Relaxed point defects in La3Al5O12 (Ia-3d)

Each is one defect in a periodic cell, named by the atoms that it adds and removes. Nearby atoms may have rearranged, and its site needn't be the most stable one. Unless it was free, the lattice is the bulk crystal's, which may come from another functional.

One interstitial Zn atom (Al20La12O48Zn), loosely relaxed in r2SCAN:
81
Lattice="6.2002 6.2002 -6.2002 6.2002 6.2002 6.2002 6.2002 -6.2002 -6.2002" pbc="T T T"
O 11.806 -0.065 -10.531
Zn 11.159 1.656 -9.608
Al 10.803 -0.67 -9.144
O 13.858 2.728 -8.847
O 9.799 0.72 -8.549
Al 12.361 3.08 -7.87
O 8.774 3.569 -7.529
O 7.996 -0.445 -6.723
O 12.916 4.372 -6.663
O 11.852 1.82 -6.647
O 6.695 -4.341 -6.504
Al 9.358 -1.5 -6.248
La 9.311 1.553 -6.216
La 15.458 4.621 -6.244
Al 9.302 4.692 -6.212
Al 12.381 6.185 -6.202
O 6.798 1.84 -5.811
O 8.005 5.797 -5.658
O 10.604 -0.391 -5.649
O 14.213 6.624 -5.631
O 14.901 2.582 -4.959
O 9.855 3.55 -4.962
O 8.893 -2.619 -4.949
La 6.516 -2.728 -4.677
Al 6.227 3.117 -4.683
La 12.381 3.118 -4.697
O 6.665 -0.388 -4.38
O 12.799 0.599 -4.391
O 11.949 5.636 -4.392
O 15.718 4.713 -3.791
O 8.894 1.338 -3.665
O 9.738 7.511 -3.692
O 7.495 3.657 -3.552
O 4.948 2.618 -3.532
O 13.742 8.803 -3.52
La 4.661 0.116 -3.145
Al 7.786 0.085 -3.077
La 10.852 0.052 -3.086
Al 15.403 3.035 -3.144
Al 9.298 3.153 -3.14
Al 10.817 6.209 -3.132
La 13.931 6.168 -3.117
La 7.659 6.357 -3.092
O 11.09 2.573 -2.679
O 13.619 3.592 -2.655
O 4.849 -2.196 -2.648
O 8.919 -1.193 -2.569
O 9.667 4.965 -2.569
O 2.657 1.319 -2.509
O 11.968 6.773 -1.868
O 6.641 0.567 -1.807
O 5.877 5.428 -1.732
La 12.404 9.277 -1.572
La 6.317 3.038 -1.529
Al 12.345 3.084 -1.523
O 3.689 3.627 -1.362
O 9.918 8.87 -1.291
O 8.784 2.667 -1.238
O 8.035 6.614 -0.581
O 4.357 -0.355 -0.536
O 10.573 0.422 -0.522
O 11.808 4.437 -0.473
La 9.346 4.671 -0.056
Al 12.401 6.271 -0.052
Al 9.307 1.538 0.05
La 3.101 1.582 -0.016
Al 6.222 6.176 0.014
Al 9.308 7.743 -0.048
Al 12.366 12.326 0.015
O 11.835 10.478 0.292
O 5.658 1.832 0.453
O 6.812 4.37 0.464
O 10.607 6.658 0.516
O 9.84 2.652 1.39
Al 6.23 3.114 1.556
O 8.822 5.091 2.454
O 4.969 3.684 2.679
Al 3.201 3.129 3.101
Al 9.192 3.461 3.062
Al 7.71 6.303 3.092
O 6.632 5.704 4.373

One interstitial Zn atom (Al20La12O48Zn, charge +1, atomic moments summing to 0.6 μB), loosely relaxed in r2SCAN:
81
Lattice="6.2002 6.2002 -6.2002 6.2002 6.2002 6.2002 6.2002 -6.2002 -6.2002" pbc="T T T"
O 11.872 0.187 -10.504
Zn 10.982 1.805 -9.886
Al 10.851 -0.513 -9.152
O 13.722 2.591 -8.89
O 9.838 0.889 -8.615
Al 12.418 3.108 -7.775
O 8.73 3.574 -7.509
O 8.025 -0.445 -6.73
O 11.879 1.808 -6.684
O 12.943 4.383 -6.644
O 6.707 -4.33 -6.544
Al 9.383 -1.509 -6.244
La 9.314 1.559 -6.212
La 15.488 4.632 -6.208
Al 9.29 4.68 -6.201
Al 12.387 6.19 -6.193
O 6.794 1.852 -5.812
O 10.619 -0.384 -5.661
O 8.011 5.802 -5.652
O 14.208 6.618 -5.635
O 9.852 3.54 -4.955
O 8.912 -2.623 -4.937
O 14.914 2.618 -4.938
La 6.574 -2.701 -4.733
Al 6.223 3.101 -4.66
La 12.385 3.097 -4.676
O 6.665 -0.378 -4.386
O 12.806 0.598 -4.386
O 11.975 5.633 -4.384
O 8.899 1.316 -3.661
O 15.82 4.751 -3.732
O 9.743 7.497 -3.666
O 4.953 2.544 -3.525
O 7.492 3.663 -3.541
O 13.679 8.785 -3.482
La 10.845 0.013 -3.108
La 4.664 0.052 -3.137
Al 7.781 0.076 -3.072
Al 9.306 3.125 -3.129
La 7.749 6.248 -3.11
Al 10.855 6.213 -3.123
La 13.944 6.16 -3.092
Al 9.364 9.303 -3.084
O 4.858 -2.548 -2.685
O 11.104 2.55 -2.689
O 13.647 3.614 -2.674
O 8.866 -1.251 -2.567
O 9.719 4.946 -2.574
O 2.676 1.308 -2.513
O 11.985 6.798 -1.858
O 6.638 0.557 -1.804
O 5.884 5.472 -1.745
Al 12.36 3.092 -1.554
La 6.293 3.043 -1.516
La 12.358 9.311 -1.534
O 8.769 2.675 -1.286
O 3.697 3.585 -1.33
O 9.853 8.88 -1.288
O 4.37 -0.408 -0.561
O 8.047 6.606 -0.568
O 10.564 0.44 -0.52
O 11.83 4.45 -0.506
Al 12.398 6.289 -0.057
Al 9.257 1.542 -0.015
La 3.115 1.564 -0.007
La 9.362 4.664 -0.044
Al 6.243 6.176 0.018
Al 9.297 7.751 -0.02
Al 12.384 12.385 -0.001
O 11.834 10.54 0.384
O 5.644 1.818 0.459
O 6.798 4.364 0.473
O 10.608 6.672 0.518
O 9.712 2.675 1.333
Al 6.198 3.107 1.563
O 8.823 5.071 2.494
O 4.943 3.676 2.697
Al 9.07 3.426 3.095
Al 7.711 6.306 3.107
Al 9.254 9.24 3.077
O 6.619 5.711 4.382

One interstitial N atom (Al20La12NO48, charge -3), relaxed in r2SCAN:
81
Lattice="6.2002 6.2002 -6.2002 6.2002 6.2002 6.2002 6.2002 -6.2002 -6.2002" pbc="T T T"
O 11.889 0.195 -10.836
Al 9.32 -3.064 -9.3
Al 10.92 0.174 -9.266
Al 9.286 3.121 -9.272
N 12.035 1.562 -8.956
O 13.937 2.896 -8.786
O 9.489 1.296 -8.651
Al 12.357 2.935 -7.824
O 8.704 3.551 -7.457
O 8.016 -0.456 -6.753
O 6.757 -4.405 -6.666
O 12.91 4.335 -6.63
O 11.75 1.811 -6.398
Al 9.306 -1.556 -6.216
Al 6.213 -0.057 -6.177
Al 12.368 -0.015 -6.188
La 9.288 1.551 -6.191
Al 9.313 4.663 -6.212
La 15.533 4.655 -6.235
O 6.755 1.777 -5.77
O 8.042 5.78 -5.713
O 14.217 6.604 -5.67
O 10.553 -0.445 -5.609
O 8.808 -2.672 -4.943
O 14.965 2.705 -4.922
O 9.848 3.562 -4.922
Al 6.197 3.095 -4.686
La 12.412 3.142 -4.658
La 6.184 -3.282 -4.524
O 6.661 -0.554 -4.367
O 12.858 0.553 -4.364
O 11.939 5.662 -4.385
O 8.864 1.33 -3.66
O 9.763 7.513 -3.663
O 4.921 2.573 -3.551
O 7.462 3.659 -3.567
O 15.924 4.974 -3.615
O 13.659 8.753 -3.564
La 4.67 -0.036 -3.103
Al 7.778 0.014 -3.102
La 10.879 0.096 -3.108
Al 9.27 3.165 -3.118
Al 10.81 6.193 -3.097
La 13.955 6.164 -3.117
La 7.615 6.401 -3.082
O 11.114 2.604 -2.67
O 4.811 -2.332 -2.614
O 2.692 1.275 -2.56
O 13.68 3.648 -2.644
O 9.01 -1.144 -2.546
O 9.688 4.941 -2.519
O 6.644 0.537 -1.827
O 11.964 6.704 -1.819
O 5.713 5.447 -1.717
La 6.197 3.147 -1.579
La 12.403 9.213 -1.586
Al 12.392 3.113 -1.516
O 8.728 2.69 -1.277
O 3.639 3.504 -1.285
O 9.964 8.864 -1.24
O 10.536 0.444 -0.666
O 4.381 -0.395 -0.543
O 8.014 6.667 -0.521
O 11.812 4.367 -0.396
Al 6.196 -0.027 -0.026
Al 9.286 1.543 -0.022
La 3.093 1.555 0.002
La 9.3 4.653 -0.002
Al 9.318 7.766 0.009
O 11.842 10.448 0.278
O 5.656 1.835 0.401
O 6.777 4.383 0.448
O 10.574 6.618 0.568
O 9.818 2.64 1.284
Al 6.202 3.107 1.528
O 8.846 4.924 2.518
O 4.953 3.684 2.66
Al 3.186 3.179 3.067
Al 7.767 6.201 3.093
O 6.636 5.625 4.343
Al 6.233 6.127 6.112

One interstitial N atom (Al20La12NO48, charge -1), loosely relaxed in r2SCAN:
81
Lattice="6.2002 6.2002 -6.2002 6.2002 6.2002 6.2002 6.2002 -6.2002 -6.2002" pbc="T T T"
O 11.964 0.558 -10.599
Al 10.838 -0.007 -9.336
Al 9.336 3.079 -9.281
O 13.695 2.553 -8.888
O 9.727 1.265 -8.75
Al 12.435 3.079 -7.741
O 8.755 3.486 -7.454
O 7.995 -0.419 -6.777
O 12.975 4.4 -6.656
O 6.749 -4.379 -6.643
O 11.866 1.824 -6.592
Al 12.364 -0.027 -6.304
Al 9.264 -1.559 -6.244
La 9.282 1.536 -6.166
Al 9.29 4.649 -6.209
La 15.502 4.646 -6.214
O 6.74 1.817 -5.786
O 10.536 -0.437 -5.736
O 8.034 5.783 -5.642
O 14.224 6.629 -5.649
O 8.734 -2.674 -4.951
O 14.943 2.672 -4.941
O 9.821 3.546 -4.914
La 6.198 -3.101 -4.663
Al 6.191 3.092 -4.664
La 12.291 3.27 -4.646
O 6.654 -0.549 -4.387
O 11.961 5.717 -4.372
O 8.883 1.285 -3.662
O 12.806 1.267 -3.685
O 15.908 4.924 -3.678
O 9.717 7.497 -3.668
O 4.911 2.539 -3.559
O 7.467 3.648 -3.539
O 13.679 8.749 -3.538
Al 9.309 -3.088 -3.116
La 4.685 -0.018 -3.107
Al 7.787 -0.007 -3.108
La 10.928 0.016 -3.137
Al 9.281 3.12 -3.066
La 7.75 6.203 -3.12
Al 10.828 6.235 -3.084
La 13.951 6.21 -3.091
O 4.96 -2.597 -2.662
O 13.665 3.692 -2.668
O 8.897 -1.285 -2.559
O 11.026 2.673 -2.609
O 2.772 1.236 -2.492
O 9.695 4.967 -2.544
O 5.76 5.641 -1.87
O 6.654 0.552 -1.834
O 11.965 6.76 -1.821
La 6.184 3.065 -1.59
Al 12.378 3.105 -1.56
La 12.402 9.311 -1.565
O 8.709 2.686 -1.261
O 3.631 3.519 -1.306
O 9.868 8.881 -1.285
O 8.041 6.64 -0.687
O 4.389 -0.449 -0.552
O 10.577 0.424 -0.557
O 11.841 4.383 -0.407
Al 6.214 0.022 -0.019
La 3.11 1.549 -0.014
Al 9.302 1.554 -0.012
Al 12.381 6.192 -0.011
Al 9.28 7.749 -0.023
Al 12.398 12.392 -0.006
La 9.228 4.668 0.05
O 6.761 4.276 0.308
O 5.634 1.809 0.404
O 11.837 10.571 0.435
O 10.553 6.618 0.55
O 9.863 2.663 1.273
Al 6.202 3.094 1.525
N 6.756 6.202 1.694
O 4.924 3.633 2.648
O 8.988 4.864 2.651
Al 9.272 9.273 3.079
Al 7.803 6.144 3.185
O 6.665 5.564 4.462

One interstitial N atom (Al20La12NO48, charge +1), loosely relaxed in r2SCAN:
81
Lattice="6.2002 6.2002 -6.2002 6.2002 6.2002 6.2002 6.2002 -6.2002 -6.2002" pbc="T T T"
O 12.243 0.845 -10.618
Al 11.115 0.3 -9.346
O 9.764 1.258 -8.787
O 13.734 2.573 -8.84
Al 12.421 3.094 -7.756
O 8.766 3.507 -7.495
O 8.028 -0.406 -6.755
O 6.822 -4.279 -6.686
O 11.859 1.819 -6.64
O 12.914 4.394 -6.635
La 15.33 4.626 -6.324
Al 9.316 -1.546 -6.23
La 9.321 1.553 -6.198
Al 9.289 4.643 -6.215
O 6.72 1.907 -5.779
O 10.595 -0.427 -5.687
O 7.962 5.737 -5.707
O 14.229 6.644 -5.645
O 5.306 4.417 -5.272
O 14.884 2.527 -4.965
O 8.793 -2.658 -4.923
O 9.832 3.536 -4.924
La 6.317 -2.967 -4.667
La 12.401 3.09 -4.665
Al 6.171 2.984 -4.503
O 6.633 -0.478 -4.388
O 12.818 0.515 -4.375
N 16.763 5.242 -4.401
O 12.016 5.653 -4.37
O 15.69 4.564 -3.841
O 8.879 1.294 -3.674
O 9.766 7.474 -3.663
O 7.466 3.623 -3.477
O 13.665 8.732 -3.478
O 4.888 2.415 -3.434
La 4.645 -0.057 -3.065
Al 7.751 0.041 -3.1
La 10.841 0.014 -3.12
Al 9.313 3.092 -3.089
La 7.85 6.17 -3.103
Al 10.899 6.208 -3.098
La 13.988 6.183 -3.098
O 4.952 -2.575 -2.693
O 11.125 2.545 -2.693
O 13.677 3.627 -2.707
O 8.868 -1.257 -2.578
O 2.64 1.185 -2.506
O 9.786 4.918 -2.549
O 5.832 5.713 -1.857
O 6.63 0.562 -1.811
O 12.025 6.793 -1.836
Al 12.387 3.149 -1.586
La 6.182 3.117 -1.492
La 12.417 9.35 -1.535
O 8.772 2.663 -1.27
O 3.629 3.502 -1.299
O 9.918 8.86 -1.289
O 10.638 0.444 -0.586
O 8.049 6.577 -0.593
O 4.37 -0.421 -0.533
O 11.856 4.416 -0.458
Al 12.452 0.241 -0.062
Al 6.198 0.022 0.014
Al 9.339 1.536 0.009
La 3.124 1.556 0.02
La 9.321 4.626 0.006
Al 6.228 6.2 -0.009
Al 12.389 6.223 -0.019
Al 9.321 7.706 -0.041
O 6.762 4.367 0.441
O 5.643 1.827 0.451
O 10.601 6.608 0.535
O 9.878 2.658 1.288
Al 6.21 3.097 1.574
O 8.866 4.882 2.543
O 4.945 3.663 2.702
Al 3.134 3.095 3.095
Al 9.315 3.091 3.081
Al 7.73 6.138 3.093
Al 9.219 9.083 3.096
O 6.6 5.63 4.411

One interstitial N atom (Al20La12NO48, charge +3), loosely relaxed in r2SCAN:
81
Lattice="6.2002 6.2002 -6.2002 6.2002 6.2002 6.2002 6.2002 -6.2002 -6.2002" pbc="T T T"
O 11.562 0.129 -10.19
N 11.076 1.158 -9.596
Al 10.778 -1.396 -8.886
O 13.648 2.56 -8.908
O 10.179 0.86 -8.754
Al 12.373 3.131 -7.768
O 9.867 -2.39 -7.593
O 8.778 3.556 -7.503
O 8.021 -0.315 -6.777
O 11.833 1.809 -6.697
O 6.707 -4.369 -6.552
O 12.943 4.398 -6.634
Al 9.272 -1.447 -6.184
Al 9.308 4.717 -6.218
La 15.47 4.66 -6.233
Al 12.396 6.19 -6.183
La 9.297 1.615 -6.115
O 6.746 1.89 -5.717
O 8.02 5.866 -5.671
O 14.236 6.678 -5.661
O 10.581 -0.377 -5.644
O 8.754 -2.624 -4.96
O 14.892 2.604 -4.957
O 9.874 3.597 -4.942
La 12.348 3.108 -4.69
La 6.247 -2.932 -4.635
Al 6.315 3.241 -4.643
O 6.637 -0.514 -4.394
O 12.813 0.605 -4.427
O 12.007 5.673 -4.361
O 15.594 4.785 -3.769
O 8.881 1.301 -3.671
O 9.706 7.5 -3.676
O 7.599 3.709 -3.514
O 13.745 8.786 -3.457
O 5.012 3.052 -3.406
Al 15.214 3.042 -3.196
Al 9.309 -3.087 -3.103
Al 7.778 0.007 -3.119
La 10.854 -0.006 -3.144
La 4.688 0.094 -3.101
Al 9.368 3.146 -3.111
Al 10.855 6.245 -3.111
La 13.925 6.26 -3.135
La 7.777 6.203 -3.042
O 4.878 -2.431 -2.672
O 11.103 2.53 -2.695
O 13.568 3.612 -2.657
O 8.882 -1.272 -2.57
O 2.688 1.343 -2.541
O 9.751 4.97 -2.536
O 6.653 0.538 -1.834
O 11.976 6.808 -1.832
O 5.927 5.352 -1.704
Al 12.323 3.088 -1.528
La 12.359 9.293 -1.526
La 6.541 2.936 -1.427
O 8.886 2.676 -1.253
O 9.841 8.891 -1.293
O 4.379 -0.355 -0.56
O 8.042 6.607 -0.591
O 10.651 0.427 -0.482
O 11.848 4.421 -0.431
La 3.145 1.627 -0.004
La 9.367 4.702 -0.019
Al 6.227 6.159 0.01
Al 12.4 6.272 -0.012
Al 9.294 7.752 -0.04
Al 9.376 1.556 0.05
O 11.946 10.679 0.402
O 5.651 1.823 0.477
O 6.844 4.347 0.514
O 10.604 6.693 0.572
O 9.836 2.697 1.367
Al 6.222 3.105 1.602
O 8.905 5.081 2.483
O 4.927 3.651 2.69
Al 7.751 6.303 3.02
Al 9.227 3.422 3.071
O 6.675 5.668 4.274
Al 6.296 6.182 5.965

One interstitial N atom (Al20La12NO48, charge -2, atomic moments summing to 0.7 μB), loosely relaxed in r2SCAN:
81
Lattice="6.2002 6.2002 -6.2002 6.2002 6.2002 6.2002 6.2002 -6.2002 -6.2002" pbc="T T T"
O 11.996 0.232 -10.774
Al 9.32 -3.072 -9.3
Al 10.918 0.111 -9.286
N 11.863 1.64 -8.915
O 13.873 2.755 -8.855
O 9.546 1.29 -8.67
Al 12.351 2.997 -7.806
O 8.719 3.543 -7.459
O 8.016 -0.446 -6.757
O 6.755 -4.39 -6.649
O 12.932 4.338 -6.645
O 11.766 1.821 -6.411
Al 9.303 -1.557 -6.221
Al 6.207 -0.038 -6.188
Al 12.368 -0.016 -6.179
La 9.292 1.554 -6.189
Al 9.327 4.658 -6.211
La 15.515 4.653 -6.227
O 6.753 1.789 -5.77
O 8.057 5.774 -5.704
O 14.221 6.613 -5.665
O 10.558 -0.445 -5.626
O 8.793 -2.672 -4.945
O 14.962 2.696 -4.921
O 9.853 3.551 -4.917
Al 6.198 3.102 -4.68
La 12.41 3.13 -4.66
La 6.188 -3.183 -4.572
O 6.65 -0.557 -4.377
O 12.841 0.547 -4.36
O 11.96 5.653 -4.382
O 8.868 1.309 -3.655
O 9.746 7.494 -3.665
O 7.468 3.663 -3.558
O 15.939 4.971 -3.637
O 4.925 2.572 -3.546
O 13.667 8.753 -3.547
Al 3.088 -3.065 -3.071
La 4.659 -0.006 -3.108
Al 7.769 0.001 -3.105
La 10.868 0.063 -3.105
Al 9.277 3.146 -3.113
Al 10.825 6.195 -3.107
La 13.971 6.186 -3.111
La 7.662 6.321 -3.07
O 11.115 2.596 -2.67
O 13.685 3.658 -2.652
O 4.822 -2.297 -2.622
O 8.966 -1.199 -2.55
O 2.677 1.281 -2.555
O 9.675 4.953 -2.539
O 6.643 0.542 -1.831
O 5.755 5.462 -1.751
O 11.967 6.715 -1.825
La 6.203 3.123 -1.567
La 12.405 9.233 -1.575
Al 12.399 3.111 -1.528
O 8.743 2.688 -1.274
O 3.646 3.508 -1.289
O 9.923 8.869 -1.261
O 10.556 0.434 -0.622
O 4.39 -0.395 -0.537
O 8.002 6.664 -0.543
O 11.814 4.371 -0.408
Al 6.2 -0.018 -0.025
Al 9.296 1.546 -0.011
La 3.092 1.555 0.004
La 9.285 4.651 0.012
Al 9.306 7.766 0
O 11.833 10.475 0.303
O 5.658 1.829 0.416
O 6.774 4.377 0.446
O 10.567 6.623 0.55
O 9.842 2.647 1.291
Al 6.205 3.104 1.539
O 8.845 4.932 2.517
O 4.943 3.67 2.665
Al 3.163 3.152 3.069
Al 7.757 6.203 3.098
O 6.633 5.63 4.357
Al 6.243 6.135 6.132

One interstitial N atom (Al20La12NO48, atomic moments summing to 0.7 μB), loosely relaxed in r2SCAN:
81
Lattice="6.2002 6.2002 -6.2002 6.2002 6.2002 6.2002 6.2002 -6.2002 -6.2002" pbc="T T T"
O 11.966 0.554 -10.608
Al 10.835 -0.004 -9.349
Al 9.333 3.076 -9.288
O 13.695 2.543 -8.883
O 9.73 1.266 -8.748
Al 12.429 3.08 -7.748
O 8.742 3.503 -7.465
O 8.012 -0.416 -6.765
O 6.746 -4.386 -6.652
O 12.97 4.402 -6.66
O 11.869 1.829 -6.582
Al 12.353 -0.034 -6.349
Al 9.285 -1.548 -6.223
La 9.287 1.55 -6.186
La 15.499 4.638 -6.188
Al 9.284 4.651 -6.211
O 6.748 1.812 -5.779
O 10.57 -0.425 -5.685
O 8.025 5.784 -5.656
O 14.219 6.625 -5.649
O 8.745 -2.666 -4.937
O 14.943 2.661 -4.933
O 9.81 3.543 -4.914
La 6.202 -3.111 -4.661
Al 6.189 3.092 -4.665
La 12.251 3.329 -4.653
O 6.647 -0.563 -4.391
O 11.961 5.729 -4.368
O 12.883 1.244 -3.781
O 8.877 1.27 -3.656
O 15.909 4.922 -3.68
O 9.721 7.5 -3.655
O 4.91 2.539 -3.555
O 7.468 3.645 -3.538
O 13.675 8.752 -3.536
Al 9.303 -3.092 -3.112
La 4.694 -0.013 -3.111
Al 7.757 -0.009 -3.109
La 10.839 0.02 -3.056
Al 9.275 3.106 -3.074
Al 15.477 3.078 -3.116
La 7.75 6.199 -3.138
Al 10.83 6.237 -3.076
La 13.963 6.21 -3.09
O 4.953 -2.59 -2.668
O 13.657 3.674 -2.69
O 8.892 -1.27 -2.553
O 11.044 2.604 -2.642
O 2.766 1.232 -2.475
O 9.709 4.95 -2.545
O 5.756 5.641 -1.884
O 6.642 0.558 -1.831
O 11.972 6.758 -1.816
La 6.177 3.062 -1.586
Al 12.382 3.093 -1.571
La 12.39 9.289 -1.555
O 8.718 2.672 -1.273
O 3.631 3.531 -1.296
O 9.861 8.881 -1.286
O 10.566 0.415 -0.573
O 8.029 6.622 -0.626
O 4.388 -0.45 -0.545
O 11.847 4.372 -0.425
Al 6.212 0.033 -0.021
Al 9.294 1.545 -0.009
La 3.12 1.554 0.001
La 9.273 4.637 0.017
Al 12.388 6.189 -0.007
Al 9.29 7.75 -0.018
Al 12.395 12.393 0
O 6.752 4.301 0.321
O 5.633 1.816 0.407
O 11.84 10.571 0.425
O 10.558 6.612 0.546
O 9.859 2.656 1.271
Al 6.201 3.098 1.527
N 6.814 6.302 1.669
O 8.967 4.872 2.636
O 4.928 3.669 2.655
Al 7.832 6.12 3.252
O 6.624 5.58 4.431

One interstitial N atom (Al20La12NO48, charge +2, atomic moments summing to 0.8 μB), loosely relaxed in r2SCAN:
81
Lattice="6.2002 6.2002 -6.2002 6.2002 6.2002 6.2002 6.2002 -6.2002 -6.2002" pbc="T T T"
O 11.603 0.031 -10.253
N 11.241 1.148 -9.524
Al 10.771 -1.226 -8.942
O 13.686 2.607 -8.894
O 10.163 0.824 -8.771
Al 12.377 3.113 -7.765
O 9.871 -2.36 -7.621
O 8.78 3.549 -7.511
O 8.023 -0.313 -6.765
O 11.851 1.814 -6.66
O 12.938 4.398 -6.633
O 6.691 -4.379 -6.537
Al 9.279 -1.45 -6.192
Al 6.207 0.064 -6.204
La 9.335 1.606 -6.16
Al 9.301 4.709 -6.219
La 15.475 4.665 -6.228
Al 12.396 6.196 -6.183
O 6.746 1.881 -5.72
O 8.014 5.854 -5.67
O 14.227 6.68 -5.665
O 10.59 -0.387 -5.631
O 8.756 -2.626 -4.97
O 9.874 3.586 -4.95
O 14.895 2.594 -4.949
La 12.37 3.123 -4.671
La 6.22 -2.97 -4.619
Al 6.298 3.234 -4.65
O 6.633 -0.528 -4.387
O 12.818 0.6 -4.407
O 12.004 5.678 -4.362
O 15.563 4.777 -3.798
O 8.883 1.303 -3.687
O 9.701 7.504 -3.679
O 7.579 3.708 -3.522
O 13.742 8.777 -3.469
O 4.984 3.069 -3.428
Al 15.265 3.055 -3.177
Al 9.311 -3.079 -3.104
Al 7.78 0.013 -3.126
La 10.851 0.008 -3.129
La 4.687 0.067 -3.099
Al 9.347 3.15 -3.123
Al 10.844 6.243 -3.113
La 13.951 6.278 -3.129
La 7.716 6.245 -3.041
O 4.879 -2.435 -2.662
O 11.097 2.545 -2.691
O 8.895 -1.257 -2.572
O 13.581 3.588 -2.636
O 2.707 1.336 -2.528
O 9.725 4.976 -2.547
O 6.648 0.544 -1.841
O 11.97 6.796 -1.829
O 5.943 5.354 -1.673
La 6.481 2.967 -1.451
Al 12.324 3.082 -1.518
La 12.369 9.279 -1.531
O 8.853 2.68 -1.265
O 9.854 8.891 -1.284
O 4.372 -0.356 -0.556
O 8.044 6.616 -0.583
O 10.627 0.435 -0.513
O 11.849 4.412 -0.419
La 3.125 1.624 0.003
Al 9.361 1.566 0.047
La 9.364 4.699 -0.03
Al 6.234 6.155 0.027
Al 9.302 7.752 -0.03
O 11.926 10.642 0.365
O 5.637 1.83 0.466
O 6.852 4.347 0.522
O 10.607 6.686 0.579
O 9.826 2.73 1.337
Al 6.222 3.101 1.596
O 8.902 5.07 2.499
O 4.931 3.651 2.69
Al 7.756 6.298 3.044
Al 9.241 3.385 3.051
O 6.67 5.678 4.298
Al 6.26 6.171 6.014
